Relaxed surfaces of CrAlZnS4 (P3m1)

Miller indices refer to the conventional cell with roughly a = 3.6 Å, c = 12.0 Å. A slab's termination, or an adsorbate's site, needn't be the most stable one. Unless it was free, the lattice is the bulk crystal's, which may come from another functional.

A (11-20) slab with CO added as an adsorbate (5 Al, 1 C, 5 Cr, 1 O, 20 S and 5 Zn atoms, net moment 15 μB), relaxed in r2SCAN with the first 21 atoms held:
37
Lattice="6.3569 0 0 0 11.7049 0 0 0 21.6204" pbc="T T F"
S 1.877 2.021 5.49
S 1.986 6.89 5.722
S 4.214 9.956 5.786
S 4.386 4.648 6.028
Zn 3.867 2.332 6.286
Cr 6.341 5.692 6.295
Al 2.384 8.923 6.27
Zn 1.078 1.991 7.588
Al 5.254 9.415 7.64
S 5.259 1.331 7.675
Cr 3.184 5.795 7.721
S 1.088 10.142 7.679
S 5.265 7.137 7.793
S 1.133 4.562 7.892
S 2.119 1.434 9.56
Zn 4.238 2.156 9.56
S 4.238 4.641 9.56
Cr 0 5.822 9.56
S 2.119 7.109 9.56
Al 2.119 9.341 9.56
S 4.238 10.194 9.56
S 1.16 4.56 11.183
Zn 0.969 2.103 11.41
Cr 3.236 5.808 11.408
S 5.328 7.091 11.391
S 1.062 10.138 11.429
S 5.185 1.329 11.48
Al 5.244 9.344 11.463
Zn 3.825 2.462 12.811
Al 2.374 8.917 12.82
Cr 0.13 5.512 12.965
S 4.392 4.647 13.137
S 4.193 9.971 13.291
S 2.063 6.882 13.395
S 1.76 2.125 13.571
C 0.958 4.064 14.28
O 0.983 4.139 15.439

A (11-20) slab with CO added as an adsorbate (5 Al, 1 C, 5 Cr, 1 O, 20 S and 5 Zn atoms, net moment 15 μB), relaxed in r2SCAN with the first 21 atoms held:
37
Lattice="6.3569 0 0 0 11.7049 0 0 0 21.6204" pbc="T T F"
S 1.877 2.021 5.49
S 1.986 6.89 5.722
S 4.214 9.956 5.786
S 4.386 4.648 6.028
Zn 3.867 2.332 6.286
Cr 6.341 5.692 6.295
Al 2.384 8.923 6.27
Zn 1.078 1.991 7.588
Al 5.254 9.415 7.64
S 5.259 1.331 7.675
Cr 3.184 5.795 7.721
S 1.088 10.142 7.679
S 5.265 7.137 7.793
S 1.133 4.562 7.892
S 2.119 1.434 9.56
Zn 4.238 2.156 9.56
S 4.238 4.641 9.56
Cr 0 5.822 9.56
S 2.119 7.109 9.56
Al 2.119 9.341 9.56
S 4.238 10.194 9.56
S 1.108 4.598 11.333
S 5.245 7.156 11.278
S 1.065 10.235 11.331
Cr 3.157 5.858 11.413
S 5.259 1.389 11.457
Zn 1.094 1.933 11.543
Al 5.275 9.441 11.466
Cr 6.303 5.851 12.846
Zn 3.887 2.377 12.886
S 4.343 4.707 13.148
Al 2.26 9.354 13.082
S 1.912 7.153 13.263
S 4.351 9.953 13.364
S 1.968 1.559 13.612
C 1.477 10.695 14.516
O 1.022 10.933 15.525

A (11-20) slab with CO added as an adsorbate (5 Al, 1 C, 5 Cr, 1 O, 20 S and 5 Zn atoms, net moment 15 μB), relaxed in r2SCAN with the first 21 atoms held:
37
Lattice="6.3569 0 0 0 11.7049 0 0 0 21.6204" pbc="T T F"
S 1.877 2.021 5.49
S 1.986 6.89 5.722
S 4.214 9.956 5.786
S 4.386 4.648 6.028
Zn 3.867 2.332 6.286
Cr 6.341 5.692 6.295
Al 2.384 8.923 6.27
Zn 1.078 1.991 7.588
Al 5.254 9.415 7.64
S 5.259 1.331 7.675
Cr 3.184 5.795 7.721
S 1.088 10.142 7.679
S 5.265 7.137 7.793
S 1.133 4.562 7.892
S 2.119 1.434 9.56
Zn 4.238 2.156 9.56
S 4.238 4.641 9.56
Cr 0 5.822 9.56
S 2.119 7.109 9.56
Al 2.119 9.341 9.56
S 4.238 10.194 9.56
S 1.112 4.589 11.293
S 5.251 7.146 11.296
Cr 3.166 5.841 11.407
S 1.071 10.196 11.364
S 5.254 1.372 11.461
Zn 1.082 1.983 11.531
Al 5.264 9.431 11.471
Cr 6.315 5.799 12.839
Zn 3.884 2.383 12.867
S 4.359 4.701 13.137
Al 2.265 9.217 13.061
S 1.942 7.056 13.292
S 4.294 9.968 13.343
S 1.902 1.851 13.644
O 1.41 10.335 14.415
C 1.119 11.352 14.91

A (11-20) slab with CO added as an adsorbate (5 Al, 1 C, 5 Cr, 1 O, 20 S and 5 Zn atoms, net moment 15 μB), relaxed in r2SCAN with the first 21 atoms held:
37
Lattice="6.3569 0 0 0 11.7049 0 0 0 21.6204" pbc="T T F"
S 1.877 2.021 5.49
S 1.986 6.89 5.722
S 4.214 9.956 5.786
S 4.386 4.648 6.028
Zn 3.867 2.332 6.286
Cr 6.341 5.692 6.295
Al 2.384 8.923 6.27
Zn 1.078 1.991 7.588
Al 5.254 9.415 7.64
S 5.259 1.331 7.675
Cr 3.184 5.795 7.721
S 1.088 10.142 7.679
S 5.265 7.137 7.793
S 1.133 4.562 7.892
S 2.119 1.434 9.56
Zn 4.238 2.156 9.56
S 4.238 4.641 9.56
Cr 0 5.822 9.56
S 2.119 7.109 9.56
Al 2.119 9.341 9.56
S 4.238 10.194 9.56
S 1.104 4.573 11.272
S 5.282 1.347 11.432
Cr 3.174 5.815 11.399
S 5.282 7.116 11.356
S 1.073 10.189 11.403
Zn 1.091 2.027 11.517
Al 5.264 9.394 11.47
Zn 3.904 2.352 12.832
Al 2.383 9.023 12.83
Cr 6.335 5.68 12.94
S 4.306 4.649 13.104
S 1.986 6.985 13.342
S 4.242 9.99 13.318
S 1.955 1.717 13.583
O 0.708 4.488 14.466
C 1.26 3.671 15.083

A (11-20) slab (5 Al, 5 Cr, 20 S and 5 Zn atoms, net moment 15 μB), relaxed in r2SCAN with the first 21 atoms held:
35
Lattice="6.3569 0 0 0 11.7049 0 0 0 21.6204" pbc="T T F"
S 1.877 2.021 5.49
S 1.986 6.89 5.722
S 4.214 9.956 5.786
S 4.386 4.648 6.028
Zn 3.867 2.332 6.286
Cr 6.341 5.692 6.295
Al 2.384 8.923 6.27
Zn 1.078 1.991 7.588
Al 5.254 9.415 7.64
S 5.259 1.331 7.675
Cr 3.184 5.795 7.721
S 1.088 10.142 7.679
S 5.265 7.137 7.793
S 1.133 4.562 7.892
S 2.119 1.434 9.56
Zn 4.238 2.156 9.56
S 4.238 4.641 9.56
Cr 0 5.822 9.56
S 2.119 7.109 9.56
Al 2.119 9.341 9.56
S 4.238 10.194 9.56
S 1.133 4.561 11.225
S 5.265 7.136 11.33
S 5.252 1.331 11.449
Cr 3.185 5.795 11.399
S 1.087 10.141 11.442
Zn 1.074 1.987 11.532
Al 5.253 9.415 11.48
Zn 3.86 2.334 12.837
Cr 6.344 5.689 12.826
Al 2.384 8.92 12.849
S 4.388 4.648 13.092
S 4.212 9.954 13.335
S 1.989 6.887 13.398
S 1.868 2.036 13.633

A (11-20) slab (5 Al, 5 Cr, 20 S and 5 Zn atoms, net moment 15 μB), relaxed in HSE06+D4 with the first 21 atoms held:
35
Lattice="6.3569 0 0 0 11.7049 0 0 0 21.6204" pbc="T T F"
S 1.877 2.021 5.49
S 1.986 6.89 5.722
S 4.214 9.956 5.786
S 4.386 4.648 6.028
Zn 3.867 2.332 6.286
Cr 6.341 5.692 6.295
Al 2.384 8.923 6.27
Zn 1.078 1.991 7.588
Al 5.254 9.415 7.64
S 5.259 1.331 7.675
Cr 3.184 5.795 7.721
S 1.088 10.142 7.679
S 5.265 7.137 7.793
S 1.133 4.562 7.892
S 2.119 1.434 9.56
Zn 4.238 2.156 9.56
S 4.238 4.641 9.56
Cr 0 5.822 9.56
S 2.119 7.109 9.56
Al 2.119 9.341 9.56
S 4.238 10.194 9.56
S 1.146 4.567 11.172
S 5.274 7.116 11.31
S 5.233 1.266 11.437
Cr 3.191 5.802 11.364
Al 5.254 9.394 11.45
S 1.079 10.132 11.424
Zn 1.044 1.959 11.517
Zn 3.839 2.291 12.811
Cr 0.001 5.655 12.793
Al 2.383 8.888 12.788
S 4.397 4.647 13.027
S 2.006 6.859 13.335
S 4.2 9.921 13.294
S 1.823 2.161 13.612

A (11-20) slab with CO added as an adsorbate (5 Al, 1 C, 5 Cr, 1 O, 20 S and 5 Zn atoms, net moment 15 μB), relaxed in HSE06+D4 with the first 21 atoms held:
37
Lattice="6.3569 0 0 0 11.7049 0 0 0 21.6204" pbc="T T F"
S 1.877 2.021 5.49
S 1.986 6.89 5.722
S 4.214 9.956 5.786
S 4.386 4.648 6.028
Zn 3.867 2.332 6.286
Cr 6.341 5.692 6.295
Al 2.384 8.923 6.27
Zn 1.078 1.991 7.588
Al 5.254 9.415 7.64
S 5.259 1.331 7.675
Cr 3.184 5.795 7.721
S 1.088 10.142 7.679
S 5.265 7.137 7.793
S 1.133 4.562 7.892
S 2.119 1.434 9.56
Zn 4.238 2.156 9.56
S 4.238 4.641 9.56
Cr 0 5.822 9.56
S 2.119 7.109 9.56
Al 2.119 9.341 9.56
S 4.238 10.194 9.56
S 1.176 4.56 11.132
Zn 0.912 2.126 11.347
Cr 3.246 5.809 11.377
S 5.33 7.074 11.366
Al 5.245 9.31 11.422
S 1.052 10.124 11.411
S 5.16 1.283 11.482
Zn 3.831 2.487 12.783
Al 2.376 8.878 12.757
Cr 0.165 5.476 12.938
S 4.4 4.652 13.092
S 4.182 9.946 13.233
S 2.095 6.848 13.338
S 1.716 2.2 13.54
C 1.038 3.981 14.133
O 1.074 4.173 15.29
